Relaxed structures: amorphous SiO2/HfO2 with an oxide layer of 75% Ga and 25% Po

Each slab has the added oxide between SiO2 below and HfO2 above. Learned potentials melted, quenched and relaxed it. DFT then relaxed only its middle, for up to 12 steps.

A slab (Ga6Hf24O109Po2Si24), relaxed in r2SCAN:
165
Lattice="10.5 0 0 0 10.5 0 0 0 29" pbc="T T F"
O 7.074 5.351 5.316
O 8.519 3.264 5.387
O 4.987 6.878 5.476
O 9.658 9.838 5.508
O 0.181 1.954 5.656
O 0.359 4.674 5.668
O 2.232 6.563 5.746
O 10.15 7.222 5.679
O 5.812 2.971 5.754
O 3.707 4.437 5.791
O 7.643 7.976 5.757
Si 7.146 3.866 5.985
Si 6.57 6.749 5.967
Si 9.993 3.36 6.079
Si 3.713 6.039 6.139
Si 0.732 6.16 6.248
Si 9.18 8.419 6.184
Si 0.029 0.477 6.307
O 3.584 1.677 6.399
Si 4.358 3.107 6.488
O 1.559 10.446 6.516
Si 2.772 0.63 7.358
O 7.267 3.893 7.609
O 6.54 6.491 7.555
O 9.819 3.483 7.69
O 3.912 6.239 7.743
O 9.779 0.637 7.752
O 9.44 8.628 7.803
O 0.684 6.24 7.878
O 3.672 9.899 7.959
O 4.418 3.445 8.058
O 2.139 1.494 8.586
Si 8.556 4.02 8.564
Si 5.299 6.483 8.567
Si 9.726 9.904 8.828
O 8.817 5.601 8.887
Si 10.329 6.091 9.234
O 5.286 8.002 9.174
Si 4.271 9.269 9.334
Si 4.305 3.94 9.568
O 5.305 5.28 9.7
O 8.423 9.936 9.771
O 0.499 10.291 9.768
O 8.51 3.178 9.932
O 2.859 4.494 10.03
Si 1.515 1.059 10.055
O 10.393 7.474 10.086
O 3.023 8.621 10.145
O 4.902 0.002 10.162
O 0.373 4.929 10.195
O 4.491 2.663 10.503
O 1.082 2.487 10.683
O 6.73 1.628 10.848
Si 1.525 4.04 10.854
Si 5.184 1.31 11.092
O 2.429 0.384 11.227
Si 8.061 2.404 11.284
Si 8.337 10.134 11.388
Si 2.649 9.3 11.579
O 8.979 1.111 11.725
Si 10.487 7.829 11.673
O 9.334 8.931 11.975
O 6.96 9.67 12.05
O 1.331 8.562 12.119
O 1.775 4.505 12.394
O 7.847 3.439 12.477
O 4.762 1.224 12.621
Po 3.892 5.998 12.643
O 10.26 6.545 12.587
O 3.788 8.843 12.592
Po 7.314 7.62 12.858
O 4.915 4.442 13.151
O 7.81 5.818 13.694
O 5.386 7.221 13.769
Si 8.081 4.24 13.892
Hf 0.619 5.333 13.984
Si 4.464 0.985 14.206
O 9.66 4.073 14.23
O 2.651 6.205 14.17
Ga 4.428 8.76 14.317
O 2.9 0.473 14.364
O 8.152 8.501 14.394
O 5.362 10.228 14.738
Ga 5.289 3.922 14.943
O 4.637 2.27 15.107
O 7.107 3.772 15.079
O 0.433 7.003 15.194
Hf 9.781 8.503 15.543
O 3.259 8.435 15.723
Ga 2.472 10.176 15.9
O 1.23 4.767 16.038
O 4.281 4.981 16.047
O 0.678 9.842 16.186
Hf 2.445 6.477 16.298
O 8.774 8.435 17.145
Ga 0.252 4.257 17.503
O 2.802 0.421 17.672
O 9.28 3.113 17.673
O 1.447 7.649 17.698
O 6.191 3.135 17.813
Ga 4.578 4.523 17.837
O 9.508 5.625 17.956
O 3.017 5.673 18.033
O 6.112 5.658 18.047
O 9.578 0.464 18.051
O 6.063 0.174 18.219
Hf 7.755 4.39 18.296
Hf 0.891 9.665 18.354
Hf 7.926 9.791 18.446
O 4.763 8.192 18.603
Ga 4.178 9.897 18.651
O 1.027 3.146 18.868
O 4.102 3.17 19.118
Hf 6.06 1.897 19.38
Hf 9.593 1.942 19.373
O 2.527 9.085 19.443
Hf 2.555 1.991 19.517
Hf 5.989 6.973 19.536
Hf 9.492 6.967 19.513
Hf 2.571 7.059 19.492
O 10.069 8.828 19.46
O 7.585 8.231 19.559
O 7.816 3.077 19.772
O 0.864 0.762 19.931
O 4.263 0.729 20.001
O 7.878 0.651 19.995
O 7.821 5.756 19.986
O 0.807 6.148 20.034
O 4.278 6.036 20.135
O 2.545 1.891 21.667
O 6.05 1.887 21.667
O 9.547 1.89 21.67
O 2.544 7.142 21.669
O 6.049 7.138 21.664
O 9.55 7.139 21.664
O 2.548 4.612 21.864
O 6.048 4.61 21.857
O 9.549 4.611 21.866
O 2.547 9.863 21.866
O 6.049 9.86 21.86
O 9.547 9.862 21.861
Hf 4.299 0.475 22.149
Hf 4.298 5.726 22.148
Hf 7.799 5.725 22.147
Hf 0.796 0.477 22.153
Hf 7.798 0.477 22.151
Hf 0.799 5.727 22.153
Hf 2.548 3.139 23.253
Hf 6.048 3.14 23.25
Hf 9.547 3.139 23.257
Hf 2.547 8.39 23.254
Hf 6.048 8.388 23.25
Hf 9.547 8.389 23.25
O 0.798 1.845 23.628
O 4.297 1.843 23.622
O 7.798 1.845 23.627
O 0.796 7.094 23.627
O 4.3 7.092 23.623
O 7.799 7.094 23.62
O 0.798 4.287 23.68
O 4.299 4.285 23.675
O 7.794 4.287 23.677
O 0.795 9.537 23.678
O 4.299 9.534 23.677
O 7.797 9.536 23.677

A slab (Ga6Hf24O109Po2Si24), relaxed in r2SCAN:
165
Lattice="10.5 0 0 0 10.5 0 0 0 28" pbc="T T F"
O 1.726 0.815 5.078
O 8.563 4.352 5.132
O 8.873 7.211 5.211
O 9.904 9.843 5.199
O 4.494 1.259 5.277
O 7.326 1.817 5.402
O 9.898 2.016 5.436
O 2.766 3.223 5.459
Si 0.227 0.651 5.74
O 5.592 3.574 5.683
O 6.58 5.995 5.74
Si 2.967 1.622 5.77
Si 8.563 2.838 5.817
Si 8.208 5.837 5.787
Si 5.797 2.002 5.945
O 1.761 5.754 5.964
Si 9.53 8.482 6.027
Si 2.728 4.519 6.413
Si 5.654 4.928 6.548
O 0.451 7.987 6.581
O 4.114 5.325 6.674
Si 1.43 6.865 7.115
O 8.553 8.902 7.24
O 0.432 0.506 7.356
O 2.876 1.287 7.364
O 8.455 3.114 7.431
O 8.64 5.703 7.358
O 5.712 1.647 7.516
O 2.737 7.598 7.745
O 2.188 3.916 7.828
O 6.353 4.644 7.995
Si 7.969 4.474 8.205
O 4.307 9.747 8.246
Si 1.719 0.686 8.339
O 0.811 6.047 8.367
Si 5.396 0.418 8.562
Si 8.082 9.222 8.737
O 6.681 10.021 8.658
Si 3.176 8.729 8.815
O 1.928 9.732 9.033
Si 1.446 4.721 9.061
O 9.135 10.278 9.392
O 1.534 1.683 9.572
O 7.962 7.975 9.749
O 8.193 4.663 9.769
O 0.155 4.145 9.863
O 5.186 1.115 10.013
O 3.585 7.982 10.193
O 2.524 4.974 10.269
Si 9.5 4.961 10.679
O 9.881 6.563 10.784
Si 9.049 0.129 10.965
O 5.335 6.162 11.034
Si 1.219 1.599 11.155
Si 8.765 7.709 11.153
O 7.577 0.712 11.331
Si 6.138 1.502 11.272
O 6.383 3.084 11.348
O 10.144 1.237 11.351
Si 4.185 7.199 11.475
O 9.308 9.175 11.692
O 1.69 2.981 11.754
Si 2.419 4.51 11.826
Ga 5.6 4.592 11.864
O 2.048 0.433 11.966
O 9.161 4.454 12.163
O 7.834 7.072 12.261
O 3.884 3.897 12.441
O 3.106 6.342 12.373
O 4.622 8.39 12.54
O 5.342 0.962 12.607
O 1.413 4.948 12.997
O 6.178 5.03 13.591
Ga 10.041 4.969 13.619
Ga 7.246 6.599 13.859
Po 2.027 0.127 13.978
O 0.242 6.757 14.061
Si 4.849 8.403 14.144
O 0.295 1.006 14.186
Ga 3.852 3.269 14.182
Po 6.424 0.759 14.415
Hf 2.26 6.158 14.385
O 6.361 8.042 14.5
O 8.012 2.345 14.597
O 5.497 2.592 14.776
Ga 7.041 3.845 14.757
O 8.393 5.417 14.821
O 3.784 7.41 14.838
O 2.935 1.845 14.871
O 0.106 3.876 14.883
O 9.101 8.781 14.981
O 4.464 9.779 14.968
Si 10.415 7.89 15.167
O 3.214 4.623 15.31
O 1.318 8.72 15.336
Hf 9.92 2.216 15.606
O 6.692 4.269 16.529
O 1.993 6.617 16.525
O 9.961 7.084 16.565
O 7.141 10.424 16.586
O 9.838 0.345 16.746
O 1.089 2.615 16.835
Hf 3.17 8.562 16.801
O 2.404 0.03 16.904
O 7.409 7.251 16.916
Hf 3.042 1.958 17.031
Hf 8.436 5.435 17.04
Hf 8.648 9.111 16.952
O 9.112 3.481 17.106
Ga 3.193 5.273 17.267
O 5.007 1.554 17.431
O 4.374 6.68 17.487
O 4.039 3.74 17.816
O 4.864 9.072 17.872
Hf 5.994 3.429 18.234
Hf 6.118 0.133 18.292
Hf 0.646 0.225 18.282
Hf 0.699 7.014 18.285
Hf 6.028 7.31 18.313
O 10.11 8.884 18.396
Hf 0.181 3.461 18.467
O 9.84 5.462 18.541
O 2.164 8.501 18.582
O 1.958 5.281 18.733
O 7.011 5.326 18.729
O 7.127 1.873 18.822
O 7.334 8.939 18.8
O 2.212 1.724 18.858
O 10.048 1.73 18.986
O 0.868 0.065 20.431
O 6.117 0.066 20.437
O 0.871 3.565 20.43
O 6.12 3.566 20.436
O 0.868 7.067 20.431
O 6.118 7.068 20.436
O 3.396 0.067 20.63
O 8.645 0.067 20.633
O 3.399 3.566 20.629
O 8.648 3.567 20.633
O 3.397 7.066 20.63
O 8.646 7.069 20.634
Hf 2.285 1.817 20.914
Hf 7.534 1.817 20.921
Hf 2.286 5.315 20.914
Hf 7.536 5.317 20.92
Hf 2.284 8.816 20.914
Hf 7.532 8.818 20.923
Hf 4.868 0.066 22.021
Hf 10.121 0.066 22.017
Hf 4.871 3.565 22.02
Hf 10.123 3.566 22.018
Hf 4.869 7.065 22.02
Hf 10.121 7.067 22.017
O 0.916 1.817 22.385
O 3.724 1.817 22.443
O 6.165 1.816 22.393
O 8.976 1.817 22.446
O 0.917 5.314 22.385
O 3.725 5.316 22.444
O 6.166 5.316 22.39
O 8.977 5.319 22.445
O 0.916 8.817 22.388
O 3.724 8.816 22.442
O 6.164 8.816 22.395
O 8.976 8.818 22.446

A slab (Ga6Hf24O109Po2Si24), relaxed in r2SCAN:
165
Lattice="10.5 0 0 0 10.5 0 0 0 29" pbc="T T F"
O 9.453 1.031 5.324
O 2.692 1.472 5.336
O 0.976 9.902 5.316
O 9.105 8.671 5.523
O 3.424 9.337 5.509
O 3.265 4.152 5.559
O 4.354 6.725 5.582
O 8.498 3.562 5.705
Si 9.963 10.041 5.835
Si 2.359 10.477 5.931
O 0.69 3.065 5.954
O 5.934 4.643 5.994
O 8.193 6.123 6.049
Si 9.647 2.476 6.119
Si 2.338 2.895 6.086
Si 4.397 5.188 6.197
Si 4.208 8.184 6.329
Si 7.524 4.675 6.434
O 5.645 8.907 6.608
Si 8.807 7.499 6.656
O 10.143 7.243 7.519
O 9.979 10.101 7.458
O 2.252 0.192 7.563
O 2.799 2.696 7.643
O 9.347 2.107 7.682
O 3.351 7.867 7.682
O 7.481 0.161 7.809
O 3.961 5.355 7.765
O 7.769 8.031 7.763
Si 6.704 9.219 7.793
O 7.533 4.379 8.02
Si 9.003 0.622 8.239
Si 2.952 1.328 8.508
Si 3.072 6.487 8.518
O 1.5 6.109 8.651
O 4.458 0.77 8.771
Si 10.478 6.603 8.939
O 9.375 5.481 9.328
O 5.987 9.258 9.254
Si 7.947 4.719 9.501
O 9.084 0.808 9.842
Si 5.447 0.15 9.909
O 2.086 1.609 9.883
O 4.011 6.634 9.909
O 6.669 5.596 9.974
O 10.444 7.699 10.136
O 6.55 1.293 10.175
O 8.163 3.366 10.387
Si 8.016 1.745 10.655
Si 5.208 5.801 10.682
O 4.503 4.376 10.962
O 4.799 10.262 11.324
Si 1.811 1.87 11.493
Si 9.893 7.311 11.616
O 8.268 7.539 11.689
O 10.245 5.71 11.764
O 0.745 3.149 11.911
O 3.241 2.349 12.062
O 5.771 6.427 12.102
O 1.311 0.506 12.17
O 8.229 1.516 12.235
Si 4.319 3.509 12.317
O 5.767 2.867 12.639
Si 0.019 4.388 12.673
Si 6.997 7.324 12.704
O 0.149 8.167 12.754
O 3.309 8.783 12.837
Si 4.75 9.531 12.772
Ga 1.548 9.341 12.862
O 6.189 8.716 13.016
O 8.972 4.095 13.323
Hf 7.457 2.78 13.528
O 3.85 4.472 13.516
O 4.773 0.065 14.033
O 7.765 6.698 14.033
O 0.557 5.075 14.062
Hf 9.378 5.778 14.845
O 1.515 9.582 14.775
Ga 3.189 0.073 14.99
O 2.581 1.769 15.001
O 6.386 3.943 15.105
Ga 4.664 4.773 15.053
O 7.887 1.703 15.196
O 4.618 6.491 15.725
Po 7.454 10.33 15.735
Ga 0.374 8.955 16.028
O 10.078 7.23 16.144
Si 2.333 2.741 16.216
O 0.819 3.235 16.343
O 3.628 3.829 16.345
O 8.917 4.636 16.423
Ga 7.31 3.66 16.646
O 3.788 10.017 16.57
O 9.308 9.981 16.559
O 6.554 0.66 17.262
O 2.719 2.134 17.726
Po 5.046 6.823 17.664
O 6.087 4.573 17.797
O 6.2 8.758 17.813
O 0.952 9.065 17.794
Hf 10.127 3.428 17.95
O 0.79 5.217 17.985
O 8.102 2.739 18.096
Hf 9.784 6.67 18.202
O 7.751 6.753 18.213
Hf 4.71 10.188 18.199
O 0.175 1.486 18.311
Hf 4.335 3.449 18.349
Ga 9.964 10.238 18.537
O 3.699 8.191 18.609
O 5.104 1.677 18.681
O 3.67 5.446 18.68
O 9.136 4.969 19.248
O 9.37 8.373 19.16
O 8.35 0.071 19.364
Hf 6.967 1.545 19.434
Hf 1.865 1.612 19.538
Hf 7.209 5.172 19.547
Hf 7.386 8.612 19.497
Hf 2.009 8.771 19.519
O 3.128 10.498 19.519
Hf 1.939 5.056 19.608
O 3.128 3.311 19.916
O 0.648 3.399 19.932
O 1.006 6.917 19.945
O 6.004 10.22 20.038
O 6.164 3.448 20.075
O 6.176 6.881 20.091
O 0.698 10.331 20.099
O 1.963 1.633 21.694
O 7.214 1.632 21.695
O 1.963 5.127 21.692
O 7.212 5.129 21.697
O 1.961 8.632 21.689
O 7.21 8.63 21.694
O 4.685 1.628 21.883
O 9.935 1.635 21.89
O 4.684 5.125 21.888
O 9.933 5.131 21.888
O 4.683 8.626 21.886
O 9.933 8.632 21.89
Hf 0.552 3.383 22.178
Hf 5.802 3.377 22.177
Hf 0.547 6.881 22.173
Hf 5.798 6.877 22.177
Hf 0.549 10.383 22.176
Hf 5.8 10.378 22.176
Hf 3.217 1.626 23.277
Hf 8.466 1.632 23.281
Hf 3.214 5.124 23.277
Hf 8.465 5.129 23.281
Hf 3.212 8.626 23.275
Hf 8.462 8.63 23.28
O 1.918 6.882 23.645
O 1.919 10.378 23.649
O 1.922 3.381 23.653
O 4.364 3.373 23.702
O 7.171 3.38 23.653
O 9.614 3.383 23.706
O 4.359 6.875 23.701
O 7.167 6.883 23.652
O 9.61 6.879 23.702
O 4.361 10.377 23.699
O 7.168 10.38 23.652
O 9.61 10.382 23.701

A slab (Ga6Hf24O109Po2Si24), relaxed in r2SCAN:
165
Lattice="10.5 0 0 0 10.5 0 0 0 29" pbc="T T F"
O 9.097 1.572 5.301
O 8.231 4.339 5.39
O 7.171 6.848 5.391
O 8.261 9.441 5.447
O 0.413 10.182 5.69
Si 9.341 0.075 5.952
O 3.192 10.084 6.042
Si 8.939 3.014 6.093
O 5.529 4.785 6.061
Si 7.1 5.345 6.072
Si 7.196 8.347 6.079
O 5.653 8.899 6.097
O 5.599 0.946 6.275
O 2.897 3.779 6.514
O 10.487 3.394 6.604
Si 4.717 10.113 6.662
Si 1.708 10.411 6.674
O 1.726 1.472 7.113
O 7.702 2.66 7.117
Si 4.393 4.19 7.12
Si 1.526 3.075 7.178
Si 6.295 1.896 7.414
O 9.164 0.213 7.57
O 7.541 5.536 7.631
O 7.702 8.119 7.608
O 5.116 2.912 7.816
O 1.435 9.415 7.93
O 4.487 10.1 8.271
O 4.138 5.215 8.353
O 6.744 0.899 8.605
Si 7.386 6.855 8.575
O 1.603 3.578 8.711
Si 8.28 0.438 8.89
O 5.848 6.997 9.074
O 9.051 1.722 9.461
Si 1.599 9.346 9.561
Si 4.908 5.816 9.672
Si 4.527 9.98 9.889
O 8.023 7.286 10
O 8.325 9.803 10.005
O 0.838 8.02 10.062
O 3.112 9.23 10.139
O 0.964 0.222 10.19
Si 1.033 3.956 10.158
O 9.938 3.88 10.391
O 5.833 9.182 10.402
O 1.412 5.459 10.494
O 5.786 4.726 10.585
O 3.894 6.555 10.646
O 4.443 0.924 10.69
Si 7.36 8.681 10.664
Si 9.105 2.561 10.804
O 1.699 2.743 11.066
O 7.623 2.943 11.245
Si 0.902 6.844 11.189
Si 1 1.268 11.423
Si 6.713 4.159 11.808
O 9.984 1.665 11.871
O 9.978 6.704 11.878
Si 3.596 6.849 12.215
O 2.005 7.143 12.328
O 7.536 8.581 12.256
O 2.049 0.732 12.546
Po 3.824 1.752 12.453
O 7.69 5.267 12.467
O 4.279 8.19 12.784
Ga 9.075 7.872 12.856
O 4.116 5.567 13.026
O 5.963 3.399 13.068
O 10.211 9.206 13.406
O 4.721 0.476 13.624
O 9.993 4.604 13.892
Si 8.542 5.228 13.878
Hf 4.951 9.116 14.341
O 8.533 6.837 14.391
Si 6.313 3.455 14.724
Ga 4.349 5.65 14.835
O 2.3 2.783 14.931
O 7.541 4.508 14.94
Si 0.018 9.563 14.891
O 5.645 7.101 15.064
O 6.768 2.005 15.216
O 6.809 9.542 15.225
O 1.256 10.407 15.277
O 4.994 4.035 15.405
Po 1.156 4.412 15.493
O 2.671 5.812 15.502
Hf 7.342 7.744 15.926
O 9.519 9.027 15.984
O 3.964 9.351 15.97
Ga 1.673 1.472 16.12
Ga 6.913 0.604 16.268
O 0.184 2.521 16.498
O 8.124 0.152 17.544
O 2.871 1.227 17.515
O 8.453 7.325 17.617
O 6.106 8.024 17.598
O 5.606 0.637 17.7
O 0.954 4.777 17.712
O 6.059 3.773 17.938
Hf 4.432 9.214 17.877
O 0.236 0.529 18.047
O 8.916 4.056 18.016
O 0.487 7.633 17.982
O 3.518 4.234 18.05
O 3.536 7.399 18.067
Ga 9.816 2.356 18.16
Hf 9.728 9.298 18.166
Hf 4.504 2.476 18.265
Hf 9.783 5.857 18.331
Ga 4.242 5.809 18.657
O 2.929 9.529 19.223
Hf 7.036 0.463 19.371
Hf 1.791 0.718 19.367
O 8.309 2.064 19.353
Hf 7.324 3.925 19.367
Hf 1.922 4.155 19.428
Hf 7.077 7.547 19.383
Hf 1.906 7.66 19.423
O 8.283 9.225 19.599
O 3.062 2.362 19.736
O 0.503 2.519 19.697
O 8.22 5.848 19.672
O 5.698 5.946 19.742
O 5.677 9.319 19.785
O 5.761 2.184 19.878
O 0.429 5.84 19.934
O 0.503 9.328 19.886
O 2.895 5.877 19.956
O 1.604 0.591 21.508
O 6.856 0.598 21.515
O 1.606 4.094 21.509
O 6.856 4.088 21.515
O 1.606 7.592 21.513
O 6.855 7.593 21.514
O 4.328 0.594 21.704
O 9.577 0.592 21.703
O 4.328 4.092 21.707
O 9.579 4.094 21.706
O 4.329 7.592 21.708
O 9.577 7.593 21.707
Hf 0.193 2.343 21.99
Hf 5.446 2.343 22
Hf 0.194 5.844 21.995
Hf 5.443 5.841 21.997
Hf 0.193 9.343 21.994
Hf 5.443 9.344 21.995
Hf 2.857 0.591 23.093
Hf 8.109 0.592 23.098
Hf 2.856 4.09 23.096
Hf 8.109 4.091 23.099
Hf 2.857 7.591 23.097
Hf 8.108 7.592 23.098
O 1.562 2.343 23.463
O 4.004 2.34 23.522
O 6.813 2.345 23.477
O 9.257 2.341 23.519
O 1.562 5.843 23.47
O 4.004 5.841 23.522
O 6.813 5.844 23.47
O 9.255 5.842 23.521
O 1.563 9.346 23.468
O 4.003 9.342 23.519
O 6.813 9.346 23.468
O 9.255 9.343 23.521

A slab (Ga6Hf24O109Po2Si24), relaxed in r2SCAN:
165
Lattice="10.5 0 0 0 10.5 0 0 0 29" pbc="T T F"
O 8.393 4.509 5.166
O 8.244 7.063 5.155
O 7.973 9.884 5.24
O 0.347 5.81 5.377
O 7.394 2.097 5.508
O 5.726 4.216 5.641
O 3.001 4.612 5.67
Si 9.213 5.822 5.692
O 9.852 1.128 5.844
Si 7.237 3.66 5.944
Si 8.248 0.815 6.016
Si 8.273 8.459 5.997
O 0.649 3.451 6.087
Si 1.443 4.853 6.18
O 4.195 2.248 6.277
Si 4.308 3.884 6.364
O 9.821 8.393 6.434
Si 0.405 1.994 6.724
O 1.873 1.411 6.975
O 1.326 9.439 7.244
O 9.158 5.789 7.319
Si 3.43 1.327 7.364
O 7.431 8.527 7.412
O 3.8 10.243 7.469
O 7.784 0.582 7.57
O 7.485 3.846 7.557
O 1.698 5.361 7.711
Si 0.031 8.687 7.836
O 4.382 4.26 7.968
O 3.086 7.684 8.031
O 10.147 2.132 8.119
Si 2.68 9.255 8.091
Si 8.338 4.94 8.415
Si 7.905 9.722 8.451
Si 1.965 6.646 8.65
O 0.535 7.417 8.707
O 3.798 1.893 8.836
O 9.495 9.501 8.78
Si 4.43 3.316 9.298
O 7.6 5.986 9.403
O 9.235 4.133 9.47
Si 10.185 2.845 9.554
O 2.284 9.631 9.651
O 7.152 9.738 9.859
O 5.897 3.189 9.973
O 1.122 3.435 10.001
O 2.174 6.057 10.124
O 3.568 3.958 10.483
O 9.571 1.748 10.566
Si 2.095 4.53 10.712
Si 7.811 6.134 11.02
Si 1.681 9.521 11.152
O 0.34 8.606 11.323
Si 6.72 9.081 11.283
O 5.113 9.2 11.3
O 7.122 7.528 11.405
Si 6.341 3.437 11.521
O 9.358 6.189 11.541
O 7.034 4.879 11.699
O 1.332 0.485 11.755
O 7.333 2.169 11.91
Si 8.942 2.044 12.029
O 1.678 4.773 12.238
O 2.74 8.781 12.15
O 5.148 3.231 12.596
O 9.476 3.437 12.56
Si 4.204 9.299 12.635
O 7.288 9.837 12.602
Po 0.235 7.114 12.716
O 4.028 0.38 13.047
O 9.488 0.831 13.04
Si 0.68 0.787 13.219
Ga 0.604 3.737 13.264
O 1.229 2.155 13.822
Po 5.431 1.615 13.862
O 9.382 8.004 13.891
O 4.818 8.466 13.854
O 0.873 10.059 14.218
Hf 8.223 9.579 14.358
O 0.112 5.02 14.476
O 2.004 7.547 14.947
O 4.058 2.443 15.075
O 7.511 2.3 15.284
O 6.446 10.366 15.339
O 7.428 5.212 15.517
O 7.399 8.105 15.571
Hf 5.273 8.704 15.779
Hf 1.777 9.337 15.793
O 4.705 6.567 15.872
Ga 8.289 3.715 16.086
Si 0.379 4.916 16.053
Ga 2.881 6.454 16.093
O 3.655 9.753 16.11
O 8.931 10.454 16.072
Ga 8.325 6.717 16.241
O 1.926 4.929 16.478
O 10.065 3.651 16.695
Ga 5.927 5.488 16.687
O 10.055 6.23 16.655
Ga 4.209 2.479 16.833
Hf 7.469 1.2 16.976
O 0.444 8.562 17.068
O 1.136 0.473 17.212
O 5.438 1.231 17.436
O 4.944 4.135 17.412
O 7.158 6.394 17.748
O 7.72 3.279 17.842
O 2.53 7.262 17.771
O 5.22 8.268 17.942
Hf 9.73 9.966 17.87
O 9.147 1.358 18.303
O 3.041 2.574 18.325
O 7.199 10.089 18.435
Hf 0.389 7.034 18.524
O 9.024 8.132 18.559
Hf 1.838 0.925 18.915
Hf 7.029 7.967 19.027
Hf 9.459 3.341 19.053
O 3.423 10.102 19.146
O 10.248 5.235 19.166
Hf 5.345 0.334 19.251
Hf 4.23 3.986 19.327
Hf 3.702 7.775 19.332
O 4.684 5.966 19.571
O 0.499 9.902 19.564
O 0.626 2.304 19.834
O 5.327 2.383 19.789
O 1.729 6.926 20.053
O 5.664 9.07 20.249
O 7.215 6.879 20.761
O 9.064 3.55 21.097
O 9.673 7.709 21.09
O 3.982 4.119 21.377
O 4 0.739 21.537
O 6.613 0.737 21.486
O 9.32 0.842 21.515
O 6.511 4.184 21.496
O 4.05 7.589 21.501
Hf 10.407 9.649 21.451
O 1.228 4.212 21.72
Hf 0.559 6.208 21.703
Hf 5.49 2.466 21.873
Hf 5.596 5.999 21.903
O 1.3 0.553 22.044
Hf 0.158 2.41 21.98
Hf 5.397 9.678 22.216
O 1.322 8.156 22.25
Hf 8.171 7.42 22.574
O 6.195 7.947 22.705
Hf 8.082 4.112 22.898
O 9.475 5.845 22.91
Hf 2.776 4.215 23.022
O 8.91 9.32 23.013
Hf 7.95 0.799 23.051
Hf 2.875 0.935 23.184
Hf 3.016 7.561 23.159
O 4.123 2.536 23.413
O 6.844 2.551 23.381
O 4.201 5.827 23.422
O 7.045 5.786 23.4
O 9.319 2.469 23.532
O 1.746 5.97 23.464
O 1.645 2.545 23.585
O 3.577 9.516 23.608
O 6.334 10.356 23.791
